Relaxed point defects in Co6AlSi (P4/mmm)

Each is one defect in a periodic cell, named by the atoms that it adds and removes. Nearby atoms may have rearranged, and its site needn't be the most stable one. Unless it was free, the lattice is the bulk crystal's, which may come from another functional.

One Co vacancy (Al8Co47Si8, net moment 71.4 μB), relaxed in r2SCAN:
63
Lattice="0 7.908 -5.6139 7.908 0 -5.6139 0 -7.908 -5.6139" pbc="T T T"
Co 5.94 -1.987 -14.006
Al 3.95 -0.002 -14.012
Co 5.937 -3.968 -12.559
Co 3.955 -1.983 -12.574
Co 1.97 0.002 -12.559
Co 5.942 0.006 -12.587
Co 3.937 1.971 -12.555
Co 5.942 3.936 -12.587
Si 5.993 -5.937 -11.164
Si 5.935 -1.978 -11.219
Co 3.964 -0.006 -11.219
Si 1.915 1.971 -11.164
Si 5.925 1.971 -11.21
Co 3.964 3.947 -11.219
Si 5.935 5.92 -11.222
Co 3.954 -1.983 -9.853
Co 5.934 -0.011 -9.856
Co 3.955 1.971 -9.856
Co 5.934 3.953 -9.856
Co 5.909 -3.943 -9.848
Co 1.998 -0.024 -9.849
Co 5.972 -5.936 -8.469
Al 0 0.106 -8.464
Co 1.936 1.972 -8.469
Al 0 3.837 -8.465
Co 1.98 -5.937 -8.411
Al 3.946 -3.968 -8.398
Al 0 -3.939 -8.408
Co 1.969 -1.987 -8.393
Co 5.939 -1.979 -8.393
Al 3.959 -0.002 -8.398
Co 5.928 1.971 -8.411
Al 3.962 3.94 -8.398
Co 1.969 5.929 -8.393
Co 0 -5.938 -6.995
Co 0 -1.978 -6.961
Co 3.953 -1.983 -6.96
Co 1.966 0.006 -6.974
Co 1.966 3.936 -6.974
Co 0 5.921 -6.961
Co 1.971 -3.968 -6.945
Co 5.938 0.002 -6.945
Co 0 1.971 -6.916
Co 3.971 1.971 -6.941
Si 1.973 -1.978 -5.605
Co 0 -0.03 -5.597
Co 3.944 -0.006 -5.605
Si 1.983 1.971 -5.596
Co 3.944 3.947 -5.605
Co 0 3.972 -5.596
Si 1.973 5.92 -5.608
Co 0 -7.787 -5.539
Co 0 -4.088 -5.539
Co 1.999 -3.943 -4.235
Co 0 -2.02 -4.24
Co 3.954 -1.983 -4.24
Co 1.974 -0.011 -4.242
Co 5.91 -0.024 -4.235
Co 0 1.971 -4.237
Co 3.953 1.971 -4.242
Co 1.974 3.953 -4.242
Co 0 5.962 -4.24
Al 0 -0.022 -2.795
